Relaxed structures from a DFT study of a Si vacancy near the interface of SiO2 on Si(110)

They can include metastable forms and reference structures, such as a clean host or a free molecule. Learned potentials proposed many of the starting structures, and made any amorphous part.

A periodic cell (H6O73Si151, charge -3, net moment 1 μB), relaxed in r2SCAN:
230
Lattice="10.8886 0 0 0 11.5491 0 -0.1241 0.8352 31.0585" pbc="T T T"
Si 1.55 4.097 0.565
Si 1.534 0.321 0.66
Si 7.968 2.171 0.659
Si 2.902 6.045 0.727
Si 8.001 6.092 0.664
Si 1.473 7.899 0.718
Si 2.762 9.873 0.749
Si 2.941 2.206 0.815
Si 8.101 9.934 0.847
Si 6.662 0.223 0.863
Si 6.716 4.144 0.91
Si 6.72 8.041 0.888
Si 0.053 0.307 2.537
Si 9.537 2.208 2.466
Si 0.07 4.12 2.467
Si 9.552 6.042 2.477
Si 0.034 7.957 2.593
Si 4.11 6.035 2.748
Si 4.04 9.888 2.73
Si 9.581 9.913 2.657
Si 5.394 0.256 2.799
Si 4.095 2.216 2.837
Si 5.424 7.991 2.808
Si 5.457 4.122 2.864
Si 8.228 2.206 4.494
Si 1.33 4.129 4.516
Si 8.231 6.035 4.498
Si 1.344 0.291 4.552
Si 6.862 0.276 4.621
Si 2.708 6.037 4.624
Si 1.347 7.961 4.577
Si 6.872 7.968 4.638
Si 2.681 9.9 4.615
Si 8.229 9.9 4.603
Si 2.693 2.217 4.683
Si 6.868 4.122 4.714
Si 0.023 0.286 6.503
Si 5.458 0.288 6.522
Si 9.544 2.197 6.458
Si 0.017 4.128 6.476
Si 4.112 6.021 6.544
Si 9.54 6.051 6.464
Si 0.026 7.956 6.524
Si 5.46 7.964 6.531
Si 4.099 9.9 6.505
Si 9.564 9.897 6.54
Si 4.109 2.231 6.578
Si 5.526 4.127 6.682
Si 1.423 0.313 8.421
Si 6.803 0.295 8.448
Si 8.151 2.238 8.367
Si 1.41 4.125 8.408
Si 8.148 6.016 8.374
Si 1.423 7.93 8.439
Si 2.725 9.896 8.425
Si 8.14 9.898 8.419
Si 2.825 2.236 8.55
Si 2.835 6.009 8.53
Si 6.799 7.956 8.461
Si 6.78 4.127 8.721
Si -0.016 0.281 10.297
Si 5.387 0.302 10.344
Si 9.497 2.192 10.291
Si -0.035 4.132 10.278
Si 9.493 6.067 10.298
Si -0.01 7.968 10.314
Si 4.079 9.9 10.342
Si 9.527 9.898 10.316
Si 4.288 5.87 10.45
Si 5.394 7.953 10.367
Si 4.275 2.384 10.458
Si 6.112 4.127 11.272
Si 7.922 2.367 12.049
Si 7.924 5.877 12.056
Si 2.693 2.188 12.197
Si 1.341 4.13 12.19
Si 2.712 6.058 12.198
Si 1.333 7.967 12.245
Si 6.809 7.959 12.245
Si 8.134 9.896 12.222
Si 1.325 11.825 12.224
Si 6.808 11.836 12.204
Si 2.681 9.898 12.254
Si 5.416 4.111 13.829
Si 9.39 2.232 13.948
Si 9.372 6.025 13.966
Si 4.051 2.217 14.103
Si 10.792 4.125 14.059
Si 4.067 6.032 14.112
Si 10.786 7.936 14.126
Si 9.479 9.894 14.139
Si 5.392 11.841 14.101
Si 10.787 11.858 14.1
Si 5.389 7.975 14.158
Si 4.033 9.904 14.191
Si 8.16 2.226 15.941
Si 1.408 4.105 15.892
Si 6.698 4.095 15.856
Si 8.027 6.029 15.903
Si 2.726 2.163 16.021
Si 2.671 6.065 15.987
Si 8.038 9.906 16.015
Si 1.264 11.86 16.044
Si 6.751 11.863 16.018
Si 1.244 7.957 16.088
Si 6.673 7.978 16.147
Si 2.612 9.899 16.114
Si 9.457 5.929 17.729
Si 9.589 2.336 17.847
Si 0.137 4.192 17.792
Si 5.432 4.108 17.861
Si 3.992 5.965 17.91
Si 10.63 7.959 17.94
Si 9.374 9.966 17.913
Si 4.084 2.193 17.953
Si 5.413 11.798 17.953
Si 10.796 11.828 17.981
Si 5.238 7.931 18.102
Si 3.938 9.975 18.101
O 8.583 2.755 19.108
O 8.58 5.517 19.09
H 3.233 2.232 19.185
O 6.344 4.131 19.268
O 0.95 4.341 19.255
O 3.119 5.875 19.319
O 8.495 10.089 19.328
O 6.358 11.694 19.322
O 0.805 11.632 19.372
O 3.082 10.286 19.512
Si 7.916 4.139 19.623
O 6.031 7.664 19.568
Si 1.871 5.318 20.159
Si 0.242 7.914 20.212
Si 7.385 10.839 20.213
Si 1.71 10.662 20.297
O 1.03 6.577 20.735
O 0.994 9.273 20.711
H 9.821 7.911 20.9
Si 6.07 8.18 21.082
O 6.638 9.694 21.097
O 8.184 4.136 21.21
O 8.043 11.875 21.281
O 2.413 4.497 21.449
O 1.904 11.442 21.709
O 4.598 8.225 21.786
O 6.932 7.199 22.082
O 4.893 3.973 22.331
O 3.049 2.087 22.367
Si 3.294 3.681 22.492
Si 8.669 4.589 22.654
Si 7.655 0.821 22.762
O 6.56 2.003 22.766
O 9.149 6.143 22.762
Si 2.031 0.955 22.908
O 9.904 3.697 23.176
Si 8.073 7.261 23.244
Si 6.038 3.413 23.342
O 0.656 1.67 23.399
Si 4.431 8.331 23.386
O 8.394 8.856 23.415
O 8.976 1.265 23.562
O 7.324 4.375 23.562
O 6.974 11.158 23.561
O 3.188 9.267 23.778
Si 10.161 2.287 23.931
O 2.895 4.046 24.037
O 4.108 6.856 24.001
O 5.801 8.912 24.049
Si 7.213 9.703 24.173
O 2.631 11.764 24.231
H 0.383 9.151 24.617
O 0.773 10.026 24.666
O 5.31 3.272 24.796
O 7.833 6.847 24.822
Si 2.372 10.256 24.764
Si 3.863 3.787 25.319
O 10.103 2.554 25.541
Si 3.592 6.691 25.531
O 1.988 6.959 25.627
O 7.617 9.914 25.727
O 10.286 7.176 25.926
O 9.079 4.897 26.131
O 3.971 5.218 26.084
Si 8.804 6.491 26.073
O 3.252 2.663 26.289
O 2.889 10.038 26.293
H 6.707 12.241 26.284
O 4.349 7.829 26.378
Si 9.471 3.447 26.738
Si 0.805 7.04 26.727
Si 6.806 10.867 26.775
O 5.342 10.246 26.956
Si 4.085 9.269 27.074
O 8.145 2.806 27.42
O 8.123 7.054 27.422
O 1.392 1.298 27.598
Si 2.669 2.272 27.736
O 0.88 5.756 27.674
O 1.042 8.302 27.691
O 10.506 3.579 27.981
O 7.524 10.842 28.219
O 9.895 12.014 28.375
O 2.203 3.635 28.482
O 9.727 9.412 28.524
O 3.774 1.489 28.623
Si 0.816 4.457 28.618
O 3.878 8.905 28.638
O 7.39 4.962 28.692
Si 7.466 3.365 28.792
Si 7.42 6.56 28.793
Si 0.572 12.115 28.785
O 5.943 2.851 28.862
O 5.907 7.143 28.862
Si 0.402 9.171 28.883
O 1.151 10.607 28.929
Si 8.963 10.79 28.91
Si 4.827 2.06 29.718
Si 4.778 8.004 29.658
O 8.323 2.932 30.103
O 8.303 6.988 30.088
O 0.715 1.328 30.202
O 0.593 4.856 30.163
O 0.533 8.496 30.336
O 3.779 7.012 30.453
O 8.863 10.875 30.507
O 5.566 0.899 30.56
O 5.561 9.003 30.649
H 3.554 10.711 30.643
O 4.015 3.033 30.714
H 5.624 5.034 30.839

A periodic cell (H6O73Si151, charge -3, net moment 1 μB), relaxed in r2SCAN:
230
Lattice="10.8886 0 0 0 11.5491 0 -0.1241 0.8352 31.0585" pbc="T T T"
Si 1.546 4.096 0.564
Si 1.533 0.32 0.663
Si 7.965 2.166 0.666
Si 2.898 6.043 0.732
Si 7.997 6.088 0.664
Si 1.471 7.898 0.712
Si 2.938 2.206 0.818
Si 2.76 9.871 0.751
Si 8.098 9.931 0.848
Si 6.657 0.218 0.867
Si 6.713 4.14 0.913
Si 6.717 8.037 0.889
Si 0.051 0.304 2.539
Si 9.535 2.204 2.47
Si 0.066 4.118 2.468
Si 9.55 6.04 2.477
Si 0.031 7.955 2.589
Si 4.037 9.885 2.733
Si 9.578 9.911 2.658
Si 5.39 0.254 2.803
Si 4.092 2.214 2.839
Si 4.107 6.032 2.751
Si 5.422 7.989 2.81
Si 5.455 4.12 2.867
Si 8.225 2.204 4.498
Si 1.328 4.126 4.517
Si 8.229 6.033 4.499
Si 1.341 0.288 4.555
Si 6.859 0.274 4.624
Si 2.705 6.035 4.626
Si 1.344 7.959 4.576
Si 6.87 7.966 4.64
Si 2.678 9.898 4.617
Si 8.226 9.899 4.605
Si 2.691 2.215 4.686
Si 6.866 4.12 4.716
Si 0.021 0.284 6.506
Si 5.456 0.286 6.525
Si 9.542 2.196 6.461
Si 0.015 4.126 6.477
Si 4.109 6.02 6.546
Si 9.537 6.049 6.466
Si 0.023 7.954 6.524
Si 5.458 7.962 6.533
Si 4.096 9.898 6.508
Si 9.562 9.895 6.542
Si 4.107 2.229 6.58
Si 5.522 4.125 6.683
Si 1.421 0.31 8.424
Si 8.15 2.236 8.371
Si 1.407 4.123 8.41
Si 8.147 6.014 8.376
Si 1.421 7.928 8.44
Si 2.723 9.894 8.427
Si 8.138 9.896 8.421
Si 6.801 0.293 8.45
Si 2.832 6.008 8.531
Si 6.797 7.954 8.463
Si 2.822 2.234 8.551
Si 6.778 4.125 8.721
Si -0.018 0.279 10.299
Si 5.386 0.299 10.347
Si 9.495 2.19 10.295
Si -0.038 4.131 10.28
Si 9.491 6.066 10.301
Si -0.012 7.966 10.316
Si 4.077 9.899 10.345
Si 9.525 9.897 10.318
Si 5.393 7.952 10.369
Si 4.272 2.381 10.459
Si 4.285 5.87 10.451
Si 6.102 4.126 11.262
Si 7.918 2.367 12.052
Si 7.92 5.873 12.058
Si 2.692 2.187 12.201
Si 1.339 4.128 12.192
Si 2.71 6.055 12.2
Si 1.331 7.965 12.247
Si 6.809 7.957 12.246
Si 8.133 9.895 12.224
Si 1.324 11.824 12.227
Si 6.808 11.835 12.207
Si 2.679 9.897 12.257
Si 5.417 4.109 13.829
Si 9.388 2.23 13.95
Si 9.37 6.024 13.967
Si 4.051 2.217 14.106
Si 10.79 4.123 14.062
Si 4.067 6.029 14.113
Si 10.785 7.935 14.128
Si 9.479 9.893 14.14
Si 5.391 11.84 14.104
Si 10.786 11.857 14.104
Si 5.388 7.973 14.158
Si 4.033 9.903 14.194
Si 8.157 2.224 15.945
Si 1.408 4.104 15.893
Si 6.696 4.094 15.859
Si 8.026 6.028 15.905
Si 2.727 2.162 16.025
Si 2.672 6.063 15.989
Si 8.036 9.905 16.015
Si 1.265 11.859 16.048
Si 6.747 11.861 16.023
Si 1.246 7.956 16.089
Si 6.672 7.977 16.146
Si 2.614 9.898 16.119
Si 9.457 5.929 17.73
Si 9.588 2.336 17.849
Si 0.138 4.192 17.794
Si 5.433 4.107 17.866
Si 3.993 5.965 17.911
Si 10.631 7.96 17.94
Si 9.373 9.965 17.911
Si 4.083 2.193 17.958
Si 5.41 11.796 17.961
Si 10.794 11.827 17.982
Si 5.24 7.93 18.103
Si 3.934 9.971 18.11
O 8.582 2.755 19.11
O 8.581 5.517 19.091
H 3.231 2.233 19.189
O 6.345 4.133 19.272
O 0.95 4.34 19.258
O 3.116 5.879 19.319
O 8.498 10.087 19.328
O 6.362 11.697 19.326
O 0.797 11.627 19.378
O 3.068 10.271 19.521
Si 7.917 4.14 19.625
O 6.043 7.661 19.564
Si 1.872 5.318 20.16
Si 0.235 7.909 20.213
Si 7.388 10.837 20.213
Si 1.698 10.655 20.303
O 1.03 6.577 20.737
O 0.971 9.273 20.735
H 9.812 7.897 20.896
Si 6.083 8.174 21.078
O 6.64 9.693 21.095
O 8.189 4.138 21.211
O 8.053 11.869 21.283
O 2.418 4.499 21.45
O 1.881 11.432 21.723
O 4.612 8.21 21.783
O 6.954 7.2 22.074
O 4.897 3.962 22.328
O 3.044 2.084 22.355
Si 3.298 3.678 22.49
Si 8.672 4.586 22.657
Si 7.661 0.813 22.764
O 6.571 1.998 22.765
O 9.159 6.137 22.77
Si 2.034 0.956 22.911
O 9.903 3.685 23.176
Si 8.086 7.259 23.247
Si 6.043 3.406 23.342
O 0.657 1.661 23.412
Si 4.448 8.323 23.384
O 8.412 8.856 23.414
O 8.985 1.247 23.566
O 7.325 4.371 23.562
O 6.979 11.149 23.559
O 3.22 9.283 23.762
Si 10.16 2.281 23.939
O 2.901 4.036 24.036
O 4.111 6.854 24
O 5.821 8.896 24.046
H 0.393 9.579 23.967
Si 7.225 9.697 24.176
O 2.635 11.755 24.225
O 5.314 3.258 24.794
O 7.826 6.848 24.819
O 0.818 9.865 24.778
Si 2.394 10.244 24.769
Si 3.87 3.781 25.319
O 10.098 2.549 25.546
Si 3.59 6.683 25.529
O 1.99 6.934 25.618
O 7.627 9.914 25.729
O 10.271 7.148 25.933
O 9.044 4.881 26.123
O 3.987 5.213 26.078
Si 8.792 6.48 26.074
O 3.254 2.661 26.291
O 2.902 10.054 26.298
H 6.704 12.233 26.286
O 4.341 7.827 26.376
Si 9.463 3.445 26.742
Si 0.8 7.053 26.707
Si 6.811 10.86 26.779
O 5.353 10.229 26.961
Si 4.086 9.265 27.079
O 8.146 2.792 27.432
O 8.103 7.045 27.419
O 1.387 1.305 27.6
Si 2.665 2.279 27.738
O 0.884 5.778 27.679
O 1.049 8.313 27.673
O 10.504 3.597 27.976
O 7.527 10.84 28.223
O 9.895 12.014 28.38
O 2.2 3.645 28.477
O 9.731 9.41 28.527
O 3.767 1.492 28.628
Si 0.816 4.476 28.611
O 3.875 8.901 28.641
O 7.39 4.953 28.701
Si 7.466 3.356 28.8
Si 7.412 6.552 28.795
Si 0.573 12.116 28.787
O 5.942 2.845 28.868
O 5.898 7.131 28.867
Si 0.41 9.17 28.872
O 1.155 10.61 28.927
Si 8.967 10.786 28.914
Si 4.822 2.059 29.722
Si 4.773 7.998 29.661
O 8.322 2.924 30.112
O 8.297 6.986 30.089
O 0.715 1.327 30.205
O 0.593 4.859 30.162
O 0.545 8.492 30.324
O 3.774 7.008 30.458
O 8.863 10.871 30.511
O 5.558 0.897 30.566
H 3.554 10.71 30.646
O 4.012 3.035 30.718
O 5.557 8.997 30.651
H 5.621 5.028 30.843

A periodic cell (H6O73Si151, charge -2), relaxed in r2SCAN:
230
Lattice="10.8886 0 0 0 11.5491 0 -0.1241 0.8352 31.0585" pbc="T T T"
Si 1.527 4.097 0.55
Si 1.509 0.317 0.637
Si 7.94 2.16 0.639
Si 2.875 6.047 0.7
Si 7.969 6.085 0.652
Si 1.444 7.898 0.693
Si 2.734 9.869 0.733
Si 6.635 0.212 0.847
Si 2.916 2.201 0.787
Si 8.076 9.928 0.824
Si 6.682 4.134 0.86
Si 6.694 8.037 0.874
Si 9.508 2.2 2.447
Si 0.035 4.117 2.45
Si 0.02 0.298 2.514
Si 9.52 6.042 2.469
Si 0 7.958 2.57
Si 9.546 9.908 2.64
Si 4.077 6.039 2.719
Si 4.003 9.883 2.72
Si 5.363 0.247 2.783
Si 4.063 2.205 2.806
Si 5.413 4.119 2.797
Si 5.393 7.992 2.794
Si 1.3 0.279 4.532
Si 8.195 2.196 4.47
Si 1.293 4.127 4.494
Si 8.19 6.043 4.487
Si 6.829 0.268 4.605
Si 2.645 2.204 4.636
Si 6.839 4.118 4.62
Si 2.66 6.045 4.582
Si 1.302 7.963 4.556
Si 6.826 7.974 4.631
Si 2.644 9.896 4.607
Si 8.196 9.893 4.589
Si 9.51 2.189 6.437
Si 10.861 4.124 6.45
Si 5.433 0.278 6.511
Si 10.86 0.269 6.483
Si 4.056 2.2 6.519
Si 5.43 4.126 6.51
Si 4.061 6.045 6.489
Si 9.5 6.045 6.46
Si -0.006 7.948 6.515
Si 5.419 7.98 6.53
Si 4.039 9.915 6.517
Si 9.522 9.882 6.53
Si 6.778 0.284 8.441
Si 2.694 2.195 8.434
Si 8.153 2.211 8.367
Si 1.353 4.125 8.381
Si 6.77 4.104 8.426
Si 8.136 6.036 8.397
Si 1.385 7.947 8.444
Si 8.132 9.899 8.433
Si 1.276 0.311 8.457
Si 2.78 6.003 8.466
Si 6.778 7.965 8.453
Si 2.674 9.917 8.461
Si 4.079 2.176 10.33
Si 10.845 4.141 10.277
Si 9.514 6.081 10.32
Si -0.019 8.001 10.338
Si 10.722 0.41 10.374
Si 9.273 2.384 10.436
Si 4.208 5.903 10.389
Si 5.433 7.919 10.393
Si 4.065 9.863 10.365
Si 9.499 9.943 10.356
Si 5.414 11.787 10.37
Si 5.655 3.927 10.491
Si 6.817 0.514 12.238
Si 2.691 2.195 12.239
Si 7.464 3.163 12.214
Si 1.325 4.124 12.21
Si 8.121 5.79 12.201
Si 2.749 6.006 12.231
Si 8.089 9.972 12.24
Si 1.283 11.852 12.236
Si 6.856 7.898 12.275
Si 1.368 7.954 12.256
Si 2.668 9.91 12.273
Si 9.286 2.377 13.939
Si 5.648 3.912 13.991
Si 10.722 0.404 14.092
Si 4.091 2.154 14.137
Si -0.045 4.133 14.135
Si 4.23 5.915 14.064
Si 9.507 6.081 14.081
Si 9.489 9.937 14.134
Si 5.413 11.777 14.107
Si 5.429 7.931 14.168
Si -0.026 7.998 14.168
Si 4.042 9.863 14.203
Si 1.471 4.103 15.941
Si 8.22 2.206 16.012
Si 6.773 4.071 16.048
Si 2.795 6.017 15.951
Si 8.076 6.031 15.957
Si 8.078 9.901 16.032
Si 1.251 11.88 16.03
Si 6.784 11.854 16.025
Si 2.758 2.152 16.053
Si 1.339 7.939 16.099
Si 2.634 9.913 16.124
Si 6.712 7.973 16.162
Si 0.176 4.186 17.833
Si 9.498 5.928 17.781
Si 9.636 2.321 17.904
Si 4.034 5.967 17.936
Si 9.427 9.949 17.927
Si 4.118 2.168 17.993
Si 5.457 4.099 17.996
Si 10.706 7.942 17.961
Si -0.053 11.82 18.008
Si 5.46 11.784 17.967
Si 5.273 7.933 18.113
Si 3.97 9.978 18.114
O 8.615 2.756 19.143
O 8.598 5.513 19.122
H 3.237 2.168 19.203
O 0.973 4.329 19.3
O 3.076 5.941 19.286
O 8.548 10.063 19.342
O 6.42 11.675 19.318
O 6.37 4.117 19.393
O 0.866 11.609 19.374
O 3.133 10.272 19.535
O 6.072 7.679 19.572
Si 7.959 4.134 19.685
Si 1.891 5.332 20.181
Si 0.281 7.917 20.247
Si 7.44 10.825 20.225
Si 1.763 10.654 20.322
O 1.044 9.268 20.744
O 1.037 6.568 20.784
H 9.844 7.933 20.901
Si 6.106 8.181 21.093
O 6.681 9.692 21.11
O 8.277 4.126 21.257
O 8.092 11.872 21.284
O 2.497 4.518 21.44
O 1.949 11.453 21.719
O 4.628 8.225 21.782
O 6.966 7.196 22.086
O 4.95 3.979 22.349
O 3.092 2.1 22.363
Si 3.351 3.691 22.497
Si 8.729 4.595 22.705
Si 7.702 0.825 22.764
O 6.604 2.004 22.772
O 9.185 6.156 22.798
Si 2.08 0.969 22.918
O 9.973 3.72 23.231
Si 8.093 7.263 23.263
O 0.707 1.68 23.418
Si 6.085 3.409 23.365
Si 4.45 8.335 23.383
O 8.416 8.856 23.437
O 9.027 1.279 23.548
O 7.375 4.364 23.595
O 7.023 11.165 23.567
O 3.202 9.268 23.766
Si 10.21 2.289 23.951
O 2.934 4.054 24.036
O 4.125 6.861 23.997
O 5.817 8.926 24.041
Si 7.232 9.709 24.183
O 2.683 11.772 24.235
H 0.393 9.189 24.536
O 0.789 10.057 24.633
O 5.341 3.265 24.812
O 7.825 6.845 24.833
Si 2.389 10.264 24.75
Si 3.892 3.791 25.324
Si 3.606 6.691 25.526
O 10.123 2.535 25.563
O 2.001 6.953 25.624
O 7.611 9.916 25.744
O 10.287 7.163 25.916
O 9.079 4.886 26.128
O 3.997 5.223 26.086
Si 8.807 6.48 26.073
O 3.257 2.673 26.288
O 2.879 10.03 26.285
H 6.697 12.248 26.281
O 4.361 7.834 26.371
Si 9.469 3.437 26.739
Si 0.808 7.033 26.712
Si 6.792 10.876 26.778
O 5.328 10.258 26.96
Si 4.078 9.271 27.065
O 8.135 2.798 27.41
O 8.13 7.043 27.426
O 1.379 1.3 27.581
Si 2.658 2.272 27.723
O 0.881 5.75 27.663
O 1.031 8.296 27.681
O 10.488 3.578 27.994
O 7.5 10.855 28.229
O 9.878 12.017 28.362
O 2.189 3.626 28.485
O 9.707 9.415 28.506
O 3.754 1.479 28.614
Si 0.806 4.456 28.609
O 3.862 8.899 28.628
O 7.381 4.954 28.697
Si 7.454 3.355 28.777
Si 7.414 6.553 28.787
Si 0.556 12.115 28.763
O 5.929 2.842 28.852
O 5.903 7.14 28.86
Si 0.382 9.171 28.861
O 1.133 10.606 28.916
Si 8.947 10.793 28.899
Si 4.76 7.995 29.641
Si 4.809 2.054 29.701
O 8.305 2.914 30.092
O 8.292 6.984 30.089
O 0.693 1.324 30.186
O 0.575 4.862 30.154
O 0.503 8.499 30.319
O 3.759 7 30.435
O 8.857 10.871 30.501
O 5.537 0.891 30.551
O 5.525 8.995 30.648
H 3.541 10.705 30.64
O 3.999 3.03 30.701
H 5.608 5.027 30.777

A periodic cell (H6O73Si151, charge -2), relaxed in r2SCAN:
230
Lattice="10.8886 0 0 0 11.5491 0 -0.1241 0.8352 31.0585" pbc="T T T"
Si 1.562 4.092 0.562
Si 1.548 0.319 0.661
Si 7.978 2.167 0.657
Si 2.914 6.042 0.728
Si 8.009 6.09 0.662
Si 1.486 7.896 0.716
Si 2.774 9.87 0.746
Si 2.956 2.204 0.816
Si 8.111 9.931 0.845
Si 6.673 0.219 0.861
Si 6.728 4.14 0.921
Si 6.729 8.039 0.888
Si 0.066 0.304 2.539
Si 9.551 2.205 2.464
Si 0.082 4.118 2.467
Si 9.565 6.039 2.475
Si 0.047 7.954 2.594
Si 4.053 9.885 2.728
Si 9.595 9.91 2.655
Si 5.408 0.252 2.801
Si 4.112 2.213 2.84
Si 4.125 6.032 2.751
Si 5.439 7.99 2.812
Si 5.472 4.121 2.88
Si 8.243 2.204 4.49
Si 1.346 4.127 4.513
Si 8.247 6.034 4.496
Si 1.359 0.289 4.552
Si 6.88 0.272 4.62
Si 2.724 6.034 4.627
Si 1.362 7.957 4.576
Si 6.89 7.968 4.64
Si 2.693 9.897 4.612
Si 8.253 9.898 4.606
Si 2.707 2.215 4.683
Si 6.888 4.12 4.729
Si 9.564 2.196 6.448
Si 0.047 0.29 6.508
Si 5.471 0.284 6.515
Si 0.037 4.125 6.473
Si 4.13 6.018 6.547
Si 9.56 6.047 6.457
Si 0.052 7.946 6.529
Si 5.472 7.963 6.528
Si 4.109 9.898 6.5
Si 9.591 9.894 6.547
Si 4.125 2.227 6.577
Si 5.536 4.122 6.698
Si 1.442 0.315 8.431
Si 6.809 0.29 8.439
Si 8.173 2.224 8.354
Si 1.423 4.121 8.411
Si 8.17 6.028 8.363
Si 1.449 7.919 8.449
Si 2.735 9.892 8.419
Si 8.151 9.897 8.414
Si 2.868 5.987 8.539
Si 6.807 7.958 8.457
Si 2.853 2.245 8.553
Si 6.83 4.125 8.728
Si 5.396 0.279 10.338
Si 9.511 2.185 10.275
Si -0.029 4.132 10.274
Si 9.509 6.073 10.283
Si 0.001 7.973 10.309
Si 4.067 9.897 10.342
Si 9.531 9.897 10.309
Si -0.008 11.822 10.294
Si 5.408 7.972 10.367
Si 4.284 2.352 10.493
Si 4.303 5.898 10.496
Si 6.105 4.127 11.262
Si 7.905 2.342 12.003
Si 7.914 5.906 12.018
Si 2.676 2.181 12.208
Si 1.333 4.129 12.188
Si 2.696 6.063 12.213
Si 1.324 7.974 12.244
Si 6.803 7.979 12.25
Si 8.146 9.898 12.22
Si 1.315 11.817 12.225
Si 6.798 11.817 12.203
Si 2.677 9.898 12.257
Si 5.362 4.114 13.804
Si 9.359 2.248 13.936
Si 9.344 6.016 13.958
Si 4.029 2.204 14.107
Si 10.777 4.127 14.051
Si 4.045 6.048 14.122
Si 10.768 7.934 14.113
Si 9.47 9.896 14.143
Si 5.385 11.838 14.101
Si 10.765 11.866 14.087
Si 5.384 7.979 14.165
Si 4.022 9.905 14.193
Si 6.685 4.098 15.816
Si 8.142 2.228 15.935
Si 1.39 4.106 15.886
Si 8.009 6.032 15.896
Si 2.707 2.165 16.024
Si 2.649 6.067 15.993
Si 8.026 9.908 16.015
Si 1.241 11.868 16.034
Si 6.738 11.863 16.017
Si 1.22 7.953 16.079
Si 2.587 9.901 16.103
Si 6.661 7.981 16.152
Si 9.444 5.931 17.721
Si 9.576 2.34 17.843
Si 5.406 4.106 17.829
Si 0.125 4.195 17.79
Si 3.974 5.967 17.911
Si 10.614 7.96 17.935
Si 9.36 9.968 17.914
Si 4.066 2.189 17.952
Si 5.396 11.795 17.951
Si 10.781 11.83 17.98
Si 5.221 7.93 18.106
Si 3.914 9.973 18.097
O 8.574 2.76 19.101
O 8.569 5.522 19.079
H 3.218 2.241 19.185
O 6.341 4.134 19.212
O 0.941 4.343 19.245
O 3.111 5.866 19.32
O 8.481 10.091 19.322
O 6.344 11.689 19.311
O 0.798 11.638 19.36
O 3.064 10.287 19.505
Si 7.902 4.145 19.612
O 6.01 7.666 19.568
Si 1.86 5.314 20.163
Si 0.228 7.912 20.211
Si 7.371 10.839 20.213
Si 1.695 10.666 20.296
O 1.02 6.577 20.725
O 0.972 9.277 20.696
H 9.802 7.906 20.886
Si 6.054 8.179 21.086
O 6.622 9.694 21.088
O 8.15 4.147 21.198
O 8.03 11.879 21.273
O 2.397 4.492 21.45
O 1.89 11.443 21.704
O 4.583 8.227 21.787
O 6.921 7.2 22.078
O 4.88 3.972 22.324
O 3.038 2.084 22.359
Si 3.283 3.677 22.494
Si 8.65 4.591 22.644
O 9.136 6.144 22.749
Si 7.644 0.822 22.759
O 6.555 2.008 22.755
Si 2.02 0.955 22.907
O 9.883 3.69 23.154
Si 8.065 7.262 23.241
Si 6.027 3.413 23.337
O 0.645 1.673 23.387
Si 4.421 8.333 23.391
O 8.382 8.858 23.405
O 8.967 1.26 23.559
O 7.309 4.381 23.556
O 6.96 11.158 23.551
O 3.177 9.267 23.781
Si 10.15 2.287 23.921
O 2.886 4.04 24.039
O 4.103 6.856 24.003
O 5.793 8.913 24.047
Si 7.204 9.706 24.17
O 2.619 11.764 24.228
H 0.367 9.16 24.672
O 0.765 10.032 24.681
O 5.303 3.266 24.79
O 7.838 6.851 24.821
Si 2.364 10.258 24.771
Si 3.858 3.784 25.319
O 10.1 2.561 25.53
Si 3.592 6.688 25.534
O 1.989 6.954 25.631
O 7.615 9.919 25.721
O 10.29 7.182 25.934
O 9.082 4.901 26.13
O 3.971 5.214 26.083
Si 8.808 6.494 26.072
O 3.252 2.661 26.292
O 2.892 10.041 26.297
H 6.708 12.243 26.292
O 4.348 7.827 26.383
Si 9.477 3.45 26.733
Si 0.809 7.04 26.733
Si 6.808 10.866 26.776
O 5.346 10.243 26.961
Si 4.087 9.269 27.076
O 8.153 2.808 27.421
O 8.125 7.054 27.423
O 1.397 1.296 27.608
Si 2.674 2.272 27.74
O 0.882 5.762 27.689
O 1.054 8.305 27.695
O 10.513 3.579 27.976
O 7.531 10.835 28.22
O 9.901 12.012 28.383
O 2.209 3.634 28.49
O 9.736 9.407 28.53
O 3.78 1.489 28.629
Si 0.821 4.455 28.619
O 3.883 8.905 28.643
O 7.396 4.962 28.705
Si 7.477 3.365 28.792
Si 7.427 6.56 28.794
Si 0.577 12.114 28.792
O 5.955 2.847 28.869
O 5.916 7.144 28.87
Si 0.411 9.169 28.887
O 1.157 10.607 28.946
Si 8.97 10.785 28.909
Si 4.837 2.057 29.718
Si 4.785 8.005 29.659
O 8.335 2.933 30.107
O 8.312 6.987 30.093
O 0.718 1.327 30.213
O 0.598 4.847 30.169
O 0.542 8.49 30.341
O 3.791 7.01 30.459
O 8.871 10.87 30.509
O 5.572 0.896 30.565
H 3.571 10.709 30.644
O 4.031 3.031 30.722
O 5.563 9.002 30.658
H 5.619 5.03 30.866
